Relaxed structures from a DFT study of these cases:
- Co on Ti's site in Al3Ti (I4/mmm)
- Co on Al's site in Al3Ti (I4/mmm)

They can include metastable forms and reference structures, such as a clean host or a free molecule. Learned potentials proposed many of the starting structures, and made any amorphous part.

A periodic cell (Al192CoTi63, net moment 1.6 μB), relaxed in r2SCAN:
256
Lattice="0 0 17.1116 0 15.3065 8.5558 -15.3065 0 8.5558" pbc="T T T"
Co 0 0 0
Al -1.926 0 2.138
Al 0 1.926 2.138
Al -7.653 0 4.278
Al -3.829 0 4.28
Al 0 0 4.269
Ti -1.904 1.904 4.257
Al -3.821 3.821 4.273
Al 0 3.829 4.28
Al 0 7.653 4.278
Al -9.564 0 6.42
Al -5.738 0 6.415
Al -1.911 0 6.41
Al -7.652 1.913 6.418
Al -3.824 1.911 6.413
Al 0 1.911 6.41
Al -5.738 3.826 6.414
Al -1.911 3.824 6.413
Al -3.826 5.738 6.414
Al 0 5.738 6.415
Al -1.913 7.652 6.418
Al 0 9.564 6.42
Ti -11.467 0 8.556
Ti -7.646 0 8.556
Ti -3.824 0 8.556
Ti 0 0 8.556
Al -13.447 1.86 8.556
Al -9.565 1.913 8.556
Al -5.736 1.913 8.556
Al -1.911 1.911 8.556
Ti -11.494 3.812 8.556
Ti -7.651 3.826 8.556
Ti -3.822 3.822 8.556
Ti 0 3.824 8.556
Al -9.569 5.737 8.556
Al -5.738 5.738 8.556
Al -1.913 5.736 8.556
Ti 0 7.646 8.556
Ti -7.653 7.653 8.556
Ti -3.826 7.651 8.556
Al -5.737 9.569 8.556
Al -1.913 9.565 8.556
Ti -3.812 11.494 8.556
Ti 0 11.467 8.556
Al -1.86 13.447 8.556
Al -13.381 0 10.694
Al -9.564 0 10.692
Al -5.738 0 10.696
Al -1.911 0 10.702
Al -11.482 1.912 10.682
Al -7.652 1.913 10.694
Al -3.824 1.911 10.699
Al 0 1.911 10.702
Al -13.394 3.824 10.682
Al -9.565 3.827 10.691
Al -5.738 3.826 10.697
Al -1.911 3.824 10.699
Al -11.48 5.742 10.691
Al -7.653 5.739 10.694
Al -3.826 5.738 10.697
Al 0 5.738 10.696
Al -9.568 7.654 10.694
Al -5.739 7.653 10.694
Al -1.913 7.652 10.694
Al -7.654 9.568 10.694
Al -3.827 9.565 10.691
Al 0 9.564 10.692
Al -5.742 11.48 10.691
Al -1.912 11.482 10.682
Al -3.824 13.394 10.682
Al 0 13.381 10.694
Al -11.478 0 12.835
Al -7.653 0 12.834
Al -3.829 0 12.832
Al 0 0 12.843
Ti -13.402 1.904 12.812
Ti -9.566 1.913 12.831
Ti -5.74 1.913 12.836
Al -11.485 3.821 12.829
Al -7.653 3.826 12.834
Al -3.821 3.821 12.838
Al 0 3.829 12.832
Ti -13.394 5.74 12.831
Ti -9.568 5.738 12.832
Ti -5.738 5.738 12.835
Ti -1.913 5.74 12.836
Al -11.48 7.653 12.834
Al -7.653 7.653 12.834
Al -3.826 7.653 12.834
Al 0 7.653 12.834
Ti -13.394 9.566 12.836
Ti -9.568 9.568 12.835
Ti -5.738 9.568 12.832
Ti -1.913 9.566 12.831
Al -11.485 11.485 12.838
Al -7.653 11.48 12.834
Al -3.821 11.485 12.829
Al 0 11.478 12.835
Ti -9.566 13.394 12.836
Ti -5.74 13.394 12.831
Ti -1.904 13.402 12.812
Ti -1.904 1.904 12.855
Al -13.395 0 14.966
Al -9.568 0 14.971
Al -5.742 0 14.975
Al -1.926 0 14.974
Al -11.483 1.911 14.968
Al -7.655 1.913 14.973
Al -3.824 1.912 14.986
Al 0 1.926 14.974
Al -13.395 3.824 14.968
Al -9.569 3.826 14.97
Al -5.742 3.827 14.976
Al -1.912 3.824 14.986
Al -11.481 5.738 14.97
Al -7.654 5.739 14.973
Al -3.827 5.742 14.976
Al 0 5.742 14.975
Al -13.393 7.652 14.973
Al -9.568 7.653 14.973
Al -5.739 7.654 14.973
Al -1.913 7.655 14.973
Al -11.48 9.565 14.976
Al -7.653 9.568 14.973
Al -3.826 9.569 14.97
Al 0 9.568 14.971
Al -13.394 11.482 14.986
Al -9.565 11.48 14.976
Al -5.738 11.481 14.97
Al -1.911 11.483 14.968
Al -11.482 13.394 14.986
Al -7.652 13.393 14.973
Al -3.824 13.395 14.968
Al 0 13.395 14.966
Ti -11.482 0 17.112
Ti -7.66 0 17.112
Ti -3.839 0 17.112
Al -13.396 1.911 17.112
Al -9.57 1.913 17.112
Al -5.741 1.913 17.112
Al -1.86 1.86 17.112
Ti -11.484 3.822 17.112
Ti -7.656 3.826 17.112
Ti -3.812 3.812 17.112
Ti 0 3.839 17.112
Al -13.393 5.736 17.112
Al -9.568 5.738 17.112
Al -5.737 5.737 17.112
Al -1.913 5.741 17.112
Ti -11.481 7.651 17.112
Ti -7.653 7.653 17.112
Ti -3.826 7.656 17.112
Ti 0 7.66 17.112
Al -13.393 9.565 17.112
Al -9.569 9.569 17.112
Al -5.738 9.568 17.112
Al -1.913 9.57 17.112
Ti -11.494 11.494 17.112
Ti -7.651 11.481 17.112
Ti -3.822 11.484 17.112
Ti 0 11.482 17.112
Al -13.447 13.447 17.112
Al -9.565 13.393 17.112
Al -5.736 13.393 17.112
Al -1.911 13.396 17.112
Al -5.742 0 19.248
Al -7.655 1.913 19.25
Al -3.824 1.912 19.238
Al -5.742 3.827 19.247
Al -1.912 3.824 19.238
Al -7.654 5.739 19.25
Al -3.827 5.742 19.247
Al 0 5.742 19.248
Al -13.393 7.652 19.25
Al -9.568 7.653 19.25
Al -5.739 7.654 19.25
Al -1.913 7.655 19.25
Al -11.48 9.565 19.247
Al -7.653 9.568 19.25
Al -13.394 11.482 19.238
Al -9.565 11.48 19.247
Al -11.482 13.394 19.238
Al -7.652 13.393 19.25
Al -13.395 0 19.257
Al -9.568 0 19.252
Al -11.483 1.911 19.255
Al -13.395 3.824 19.255
Al -9.569 3.826 19.253
Al -11.481 5.738 19.253
Al -3.826 9.569 19.253
Al 0 9.568 19.252
Al -5.738 11.481 19.253
Al -1.911 11.483 19.255
Al -3.824 13.395 19.255
Al 0 13.395 19.257
Al -11.478 0 21.388
Ti -13.402 1.904 21.411
Ti -9.566 1.913 21.392
Ti -5.74 1.913 21.387
Al -11.485 3.821 21.394
Al -7.653 3.826 21.39
Ti -13.394 5.74 21.392
Ti -9.568 5.738 21.391
Ti -5.738 5.738 21.388
Ti -1.913 5.74 21.387
Al -11.48 7.653 21.39
Al -7.653 7.653 21.39
Al -3.826 7.653 21.39
Ti -13.394 9.566 21.387
Ti -9.568 9.568 21.388
Ti -5.738 9.568 21.391
Ti -1.913 9.566 21.392
Al -11.485 11.485 21.385
Al -7.653 11.48 21.39
Al -3.821 11.485 21.394
Al 0 11.478 21.388
Ti -13.402 13.402 21.368
Ti -9.566 13.394 21.387
Ti -5.74 13.394 21.392
Ti -1.904 13.402 21.411
Al -13.381 0 23.53
Al -11.482 1.912 23.541
Al -13.394 3.824 23.541
Al -9.565 3.827 23.532
Al -11.48 5.742 23.532
Al -7.653 5.739 23.529
Al -13.393 7.655 23.529
Al -9.568 7.654 23.529
Al -5.739 7.653 23.529
Al -11.481 9.569 23.526
Al -7.654 9.568 23.529
Al -3.827 9.565 23.532
Al -13.395 11.483 23.524
Al -9.569 11.481 23.526
Al -5.742 11.48 23.532
Al -1.912 11.482 23.541
Al -11.483 13.395 23.524
Al -7.655 13.393 23.529
Al -3.824 13.394 23.541
Al 0 13.381 23.53
Al -13.393 5.741 25.667
Ti -11.481 7.656 25.667
Al -13.393 9.57 25.667
Al -9.568 9.568 25.667
Ti -11.484 11.484 25.667
Ti -7.656 11.481 25.667
Al -13.396 13.396 25.667
Al -9.57 13.393 25.667
Al -5.741 13.393 25.667
Al -13.393 7.655 27.806
Al -11.481 9.569 27.809
Al -13.395 11.483 27.811
Al -9.569 11.481 27.809
Al -11.483 13.395 27.811
Al -7.655 13.393 27.806
Ti -13.402 13.402 29.967

A periodic cell (Al191CoTi64, net moment 3.2 μB), relaxed in r2SCAN:
256
Lattice="0 0 17.1116 0 15.3065 8.5558 -15.3065 0 8.5558" pbc="T T T"
Al -0.005 1.911 2.134
Al -7.652 -0.001 4.277
Ti -5.737 1.91 4.276
Ti -1.913 1.91 4.273
Al -3.825 3.825 4.277
Al -0.001 3.825 4.277
Ti -1.913 5.74 4.278
Al -0.001 7.655 4.279
Al -9.566 0 6.417
Al -5.738 -0.001 6.414
Al -7.652 1.912 6.417
Al -3.826 1.912 6.414
Al -0.001 1.912 6.414
Al -5.739 3.825 6.417
Al -1.913 3.825 6.417
Al -3.827 5.739 6.417
Al 0 5.739 6.417
Al -1.913 7.652 6.417
Al -0.005 9.569 6.421
Ti -15.303 0.004 8.556
Ti -11.48 0 8.556
Ti -7.652 0 8.556
Ti -3.826 -0.001 8.556
Ti -0.001 -0.001 8.556
Al -13.389 1.918 8.556
Al -9.566 1.913 8.556
Al -5.739 1.913 8.556
Al -1.913 1.912 8.556
Ti -11.478 3.828 8.556
Ti -7.653 3.826 8.556
Ti -3.826 3.825 8.556
Ti 0 3.825 8.556
Al -9.567 5.74 8.556
Al -5.74 5.739 8.556
Al -1.913 5.739 8.556
Ti -7.655 7.652 8.556
Ti -3.826 7.654 8.556
Ti 0 7.654 8.556
Al -5.745 9.562 8.556
Al -1.913 9.565 8.556
Ti -3.83 11.476 8.556
Co -1.913 13.393 8.556
Al -1.913 11.506 10.649
Al -3.801 13.393 10.649
Al -0.026 13.393 10.649
Al -1.913 15.281 10.649
Al -9.566 0 10.695
Al -5.738 -0.001 10.697
Al -11.48 1.913 10.695
Al -7.652 1.912 10.695
Al -3.826 1.912 10.697
Al -0.001 1.911 10.697
Al -13.394 3.826 10.695
Al -9.566 3.826 10.695
Al -5.739 3.825 10.695
Al -1.913 3.825 10.694
Al -11.48 5.74 10.695
Al -7.653 5.74 10.695
Al -3.827 5.739 10.695
Al 0 5.739 10.695
Al -9.567 7.654 10.695
Al -5.74 7.654 10.695
Al -1.913 7.652 10.695
Al -7.653 9.567 10.695
Al -3.822 9.569 10.69
Al -0.005 9.569 10.69
Al -5.737 11.485 10.69
Al -11.481 -0.001 12.833
Al -7.652 -0.001 12.834
Ti -13.396 1.91 12.832
Ti -9.567 1.912 12.834
Ti -5.737 1.91 12.836
Ti -1.913 1.91 12.839
Al -11.481 3.826 12.834
Al -7.652 3.826 12.833
Al -3.825 3.825 12.834
Al -0.001 3.825 12.834
Ti -13.394 5.74 12.834
Ti -9.567 5.74 12.834
Ti -5.739 5.74 12.834
Ti -1.913 5.74 12.834
Al -11.481 7.654 12.833
Al -7.652 7.654 12.834
Al -3.825 7.655 12.833
Al -0.001 7.655 12.833
Ti -13.396 9.57 12.836
Ti -9.567 9.568 12.834
Ti -5.737 9.57 12.832
Ti -1.913 9.57 12.828
Al -11.481 11.481 12.834
Al -7.652 11.481 12.833
Al -3.822 11.485 12.814
Al -0.005 11.485 12.814
Ti -9.567 13.393 12.834
Ti -5.736 13.393 12.828
Ti -1.913 13.393 12.833
Al -3.822 15.302 12.814
Al -0.005 15.302 12.814
Al -13.395 -0.001 14.97
Al -9.567 0 14.973
Al -11.481 1.912 14.972
Al -7.653 1.913 14.972
Al -3.822 1.911 14.977
Al -0.005 1.911 14.977
Al -13.394 3.825 14.972
Al -9.567 3.826 14.972
Al -5.74 3.826 14.972
Al -1.913 3.828 14.973
Al -11.48 5.74 14.972
Al -7.653 5.74 14.972
Al -3.827 5.741 14.973
Al 0 5.741 14.973
Al -13.394 7.654 14.972
Al -9.566 7.654 14.972
Al -5.739 7.654 14.972
Al -1.913 7.654 14.973
Al -11.48 9.567 14.972
Al -7.652 9.567 14.972
Al -3.826 9.568 14.97
Al -0.001 9.568 14.97
Al -13.396 11.485 14.977
Al -9.566 11.48 14.973
Al -5.738 11.481 14.97
Al -1.913 11.481 14.969
Al -11.479 13.393 14.973
Al -7.652 13.393 14.973
Al -3.825 13.393 14.969
Al -0.002 13.393 14.969
Al -1.913 15.305 14.969
Ti -11.481 0 17.112
Ti -7.653 0 17.112
Ti -3.83 0.004 17.112
Al -13.394 1.913 17.112
Al -9.567 1.913 17.112
Al -5.745 1.918 17.112
Al -1.913 1.914 17.112
Ti -11.48 3.826 17.112
Ti -7.655 3.828 17.112
Ti -3.826 3.826 17.112
Ti 0 3.826 17.112
Al -13.393 5.739 17.112
Al -9.567 5.74 17.112
Al -5.74 5.741 17.112
Al -1.913 5.741 17.112
Ti -11.478 7.652 17.112
Ti -7.653 7.654 17.112
Ti -3.826 7.654 17.112
Ti 0 7.654 17.112
Al -13.389 9.562 17.112
Al -9.566 9.567 17.112
Al -5.739 9.567 17.112
Al -1.913 9.568 17.112
Ti -15.303 11.476 17.112
Ti -11.48 11.48 17.112
Ti -7.652 11.48 17.112
Ti -3.826 11.481 17.112
Ti -0.001 11.481 17.112
Al -13.392 13.393 17.112
Al -9.565 13.393 17.112
Al -5.738 13.393 17.112
Al -1.913 13.393 17.112
Al -3.822 1.911 19.246
Al -1.913 7.654 19.25
Al -13.396 11.485 19.246
Al -7.652 13.393 19.25
Al -13.396 15.302 19.246
Al -13.395 -0.001 19.253
Al -9.567 0 19.251
Al -11.481 1.912 19.251
Al -7.653 1.913 19.251
Al -13.394 3.825 19.251
Al -9.567 3.826 19.251
Al -5.74 3.826 19.251
Al -1.913 3.828 19.251
Al -11.48 5.74 19.251
Al -7.653 5.74 19.251
Al -3.827 5.741 19.251
Al 0 5.741 19.251
Al -13.394 7.654 19.251
Al -9.566 7.654 19.251
Al -5.739 7.654 19.251
Al -11.48 9.567 19.251
Al -7.652 9.567 19.251
Al -3.826 9.568 19.253
Al -0.001 9.568 19.253
Al -9.566 11.48 19.251
Al -5.738 11.481 19.253
Al -1.913 11.481 19.254
Al -11.479 13.393 19.251
Al -3.825 13.393 19.254
Al -0.002 13.393 19.254
Al -1.913 15.305 19.254
Al -11.481 -0.001 21.39
Ti -13.396 1.91 21.392
Ti -9.567 1.912 21.39
Al -11.481 3.826 21.389
Al -7.652 3.826 21.39
Ti -13.394 5.74 21.39
Ti -9.567 5.74 21.39
Ti -5.739 5.74 21.39
Al -11.481 7.654 21.39
Al -7.652 7.654 21.389
Al -3.825 7.655 21.39
Ti -13.396 9.57 21.387
Ti -9.567 9.568 21.39
Ti -5.737 9.57 21.392
Ti -1.913 9.57 21.395
Al -11.481 11.481 21.389
Al -7.652 11.481 21.39
Al -3.822 11.485 21.41
Al -0.005 11.485 21.41
Ti -13.397 13.393 21.384
Ti -9.567 13.393 21.39
Ti -5.736 13.393 21.395
Ti -1.913 13.393 21.39
Al -3.822 15.302 21.41
Al -0.005 15.302 21.41
Al -11.48 1.913 23.528
Al -13.394 3.826 23.528
Al -9.566 3.826 23.528
Al -11.48 5.74 23.528
Al -7.653 5.74 23.528
Al -13.394 7.654 23.528
Al -9.567 7.654 23.528
Al -5.74 7.654 23.528
Al -11.481 9.567 23.528
Al -7.653 9.567 23.528
Al -3.822 9.569 23.533
Al -13.395 11.481 23.526
Al -9.567 11.48 23.529
Al -5.737 11.485 23.533
Al -11.481 13.393 23.529
Al -7.654 13.393 23.528
Al -5.737 15.302 23.533
Al -1.913 11.506 23.574
Al -3.801 13.393 23.574
Al -0.026 13.393 23.574
Al -1.913 15.281 23.574
Al -13.393 5.741 25.667
Ti -11.48 7.654 25.667
Al -13.394 9.567 25.667
Al -9.567 9.567 25.667
Ti -11.481 11.48 25.667
Ti -7.653 11.48 25.667
Al -13.395 13.393 25.667
Al -9.568 13.393 25.667
Al -5.741 13.393 25.667
Al -13.394 7.654 27.807
Al -11.481 9.567 27.807
Al -13.395 11.481 27.809
Al -9.567 11.48 27.806
Al -11.481 13.393 27.806
Al -7.654 13.393 27.806
Al -5.737 15.302 27.802
Ti -13.397 13.393 29.951
Al -13.396 15.302 32.089

A periodic cell (Al191CoTi64, net moment 2 μB), relaxed in r2SCAN:
256
Lattice="0 0 17.1116 0 15.3065 8.5558 -15.3065 0 8.5558" pbc="T T T"
Al -0.001 1.913 2.139
Al -7.651 -0.001 4.276
Ti -5.739 1.912 4.277
Ti -1.913 1.912 4.278
Al -3.827 3.825 4.279
Al 0.001 3.825 4.279
Ti -1.913 5.737 4.28
Al 0 7.659 4.294
Al -9.564 0.001 6.416
Al -7.652 1.912 6.417
Al -3.826 1.91 6.417
Al -0.001 1.91 6.417
Al -5.741 3.825 6.417
Al -1.913 3.823 6.418
Al -3.83 5.734 6.419
Al -1.913 7.63 6.419
Al -0.034 9.6 6.417
Al -1.913 9.602 8.438
Ti -0.006 11.48 8.518
Ti -7.652 -0.001 8.556
Al -13.395 1.914 8.555
Al -9.567 1.913 8.556
Al -5.739 1.911 8.558
Al -1.913 1.91 8.558
Ti -11.48 3.827 8.556
Ti -7.653 3.826 8.556
Ti -3.827 3.823 8.557
Ti 0 3.823 8.557
Al -9.566 5.741 8.556
Al -5.738 5.74 8.555
Al -1.913 5.735 8.559
Ti -7.65 7.655 8.554
Ti -3.822 7.651 8.554
Ti -0.005 7.651 8.554
Al -9.567 -0.001 10.694
Al -1.913 0 10.702
Al -11.482 1.912 10.694
Al -7.652 1.911 10.696
Al -3.827 1.911 10.699
Al 0 1.911 10.699
Al -13.394 3.827 10.695
Al -9.567 3.827 10.695
Al -5.739 3.826 10.695
Al -1.913 3.825 10.697
Al -11.481 5.742 10.696
Al -7.651 5.741 10.694
Al -3.825 5.74 10.694
Al -0.001 5.74 10.694
Al -9.566 7.654 10.694
Al -5.736 7.658 10.691
Al -1.913 7.658 10.683
Al -7.651 9.566 10.69
Al -3.812 9.566 10.676
Al -0.015 9.566 10.676
Al -5.74 11.48 10.687
Al -1.913 11.48 10.678
Al -3.812 13.394 10.676
Al -0.015 13.394 10.676
Al -1.913 15.301 10.683
Al -11.482 -0.001 12.832
Al -7.653 -0.001 12.834
Ti -13.394 1.912 12.833
Ti -9.567 1.913 12.834
Ti -5.738 1.91 12.836
Ti -1.913 1.916 12.836
Al -11.481 3.827 12.834
Al -7.652 3.826 12.834
Al -3.827 3.828 12.835
Al 0.001 3.828 12.835
Ti -13.395 5.743 12.836
Ti -9.566 5.74 12.834
Ti -5.739 5.742 12.833
Ti -1.913 5.741 12.834
Al -11.48 7.655 12.834
Al -7.651 7.654 12.832
Al -3.824 7.655 12.83
Al -0.002 7.655 12.83
Ti -13.391 9.571 12.835
Ti -9.563 9.566 12.832
Ti -5.736 9.569 12.829
Ti -1.913 9.566 12.829
Al -11.475 11.48 12.83
Al -7.65 11.48 12.832
Al -3.822 11.48 12.823
Al -0.005 11.48 12.823
Ti -9.563 13.393 12.832
Ti -5.736 13.39 12.829
Ti -1.913 13.393 12.829
Al -3.824 15.304 12.83
Al -0.002 15.304 12.83
Al -9.569 0.001 14.972
Al -1.913 0.023 14.975
Al -11.481 1.912 14.973
Al -7.65 1.91 14.973
Al -3.83 1.92 14.975
Al -13.392 3.825 14.973
Al -9.567 3.827 14.973
Al -5.741 3.829 14.973
Al -1.913 3.83 14.974
Al -15.303 5.734 14.975
Al -11.483 5.744 14.973
Al -7.652 5.741 14.973
Al -3.826 5.743 14.973
Al -0.001 5.743 14.973
Al -13.405 7.665 14.973
Al -9.564 7.653 14.972
Al -5.738 7.656 14.973
Al -1.913 7.656 14.974
Al -11.474 9.563 14.97
Al -7.65 9.567 14.972
Al -3.825 9.568 14.973
Al -0.002 9.568 14.973
Al -13.37 11.48 14.971
Al -9.563 11.48 14.971
Al -5.737 11.48 14.971
Al -1.913 11.48 14.973
Al -11.474 13.396 14.97
Al -7.65 13.392 14.972
Al -3.825 13.391 14.973
Al -0.002 13.391 14.973
Al -5.738 15.304 14.973
Al -1.913 15.304 14.974
Ti -11.481 -0.001 17.112
Ti -3.822 0.002 17.11
Ti -0.005 0.002 17.11
Al -13.394 1.911 17.114
Al -9.566 1.913 17.112
Al -5.738 1.914 17.111
Al -1.913 1.918 17.115
Ti -11.48 3.826 17.112
Ti -7.653 3.827 17.112
Ti -3.827 3.83 17.113
Ti 0 3.83 17.113
Al -13.395 5.74 17.111
Al -9.567 5.741 17.112
Al -5.739 5.743 17.114
Al -1.913 5.743 17.113
Ti -11.483 7.655 17.11
Ti -7.652 7.655 17.112
Ti -3.824 7.657 17.117
Ti -0.003 7.657 17.117
Al -13.399 9.567 17.096
Al -9.565 9.566 17.111
Al -5.738 9.569 17.116
Al -1.913 9.571 17.123
Ti -11.477 11.48 17.11
Ti -7.652 11.48 17.111
Ti -3.827 11.48 17.117
Ti 0 11.48 17.117
Al -13.399 13.393 17.096
Al -9.565 13.394 17.111
Al -5.738 13.391 17.116
Al -1.913 13.389 17.123
Ti -11.483 15.304 17.11
Ti -3.824 15.303 17.117
Ti -0.003 15.303 17.117
Al -7.651 1.912 19.25
Al -11.482 5.741 19.25
Al -13.397 7.658 19.246
Al -11.482 9.566 19.246
Al -13.393 11.48 19.243
Al -9.568 11.48 19.248
Al -11.482 13.394 19.246
Al -13.397 15.302 19.246
Al -9.566 -0.001 19.25
Al -11.481 1.911 19.251
Al -3.825 1.913 19.25
Al -13.394 3.826 19.251
Al -9.567 3.827 19.251
Al -5.739 3.827 19.251
Al -1.913 3.829 19.253
Al -7.652 5.742 19.251
Al -3.827 5.743 19.255
Al 0 5.743 19.255
Al -9.567 7.654 19.25
Al -5.736 7.657 19.255
Al -1.913 7.653 19.258
Al -7.653 9.568 19.251
Al -3.827 9.581 19.269
Al 0 9.581 19.269
Al -5.735 11.48 19.263
Al -1.913 11.48 19.268
Al -7.653 13.392 19.251
Al -3.827 13.378 19.269
Al 0 13.378 19.269
Al -5.736 15.303 19.255
Al -11.48 -0.001 21.39
Ti -13.395 1.91 21.391
Ti -9.566 1.913 21.389
Al -11.481 3.826 21.39
Al -7.652 3.827 21.39
Ti -13.394 5.742 21.389
Ti -9.567 5.74 21.389
Ti -5.738 5.743 21.391
Al -11.482 7.654 21.387
Al -7.653 7.655 21.39
Al -3.826 7.659 21.405
Ti -13.397 9.569 21.385
Ti -9.57 9.566 21.388
Ti -5.742 9.571 21.391
Ti -1.913 9.573 21.428
Al -11.483 11.48 21.388
Al -7.658 11.48 21.386
Ti -13.397 13.39 21.385
Ti -9.57 13.393 21.388
Ti -5.742 13.388 21.391
Ti -1.913 13.387 21.428
Al -3.826 15.301 21.405
Al 0 15.301 21.405
Al -3.791 11.48 21.507
Al -0.035 11.48 21.507
Al -15.303 1.92 23.531
Al -11.483 1.91 23.528
Al -13.392 3.829 23.529
Al -9.567 3.827 23.528
Al -11.481 5.741 23.528
Al -7.65 5.744 23.528
Al -13.396 7.656 23.528
Al -9.569 7.653 23.528
Al -5.728 7.665 23.528
Al -11.483 9.567 23.528
Al -7.659 9.563 23.526
Al -3.793 9.6 23.528
Al -13.396 11.48 23.527
Al -9.57 11.48 23.527
Al -5.763 11.48 23.527
Co -1.913 11.48 23.528
Al -11.483 13.392 23.528
Al -7.659 13.396 23.526
Al -3.793 13.359 23.528
Al -0.034 13.359 23.528
Al -13.396 15.304 23.528
Al -5.728 15.294 23.528
Ti -3.82 11.48 25.629
Al -1.913 13.358 25.55
Al -13.394 5.743 25.669
Ti -11.481 7.655 25.668
Al -13.395 9.569 25.672
Al -9.568 9.566 25.666
Al -5.734 9.567 25.652
Ti -11.481 11.48 25.667
Ti -7.656 11.48 25.665
Al -13.395 13.391 25.672
Al -9.568 13.394 25.666
Al -5.734 13.393 25.652
Ti -7.65 15.304 25.666
Al -13.398 7.657 27.81
Al -11.48 9.568 27.807
Al -13.398 11.48 27.818
Al -9.565 11.48 27.804
Al -11.48 13.392 27.807
Al -7.651 13.394 27.802
Al -13.398 15.303 27.81
Al -5.736 15.302 27.802
Ti -13.391 13.388 29.947
Al -13.405 15.294 32.084
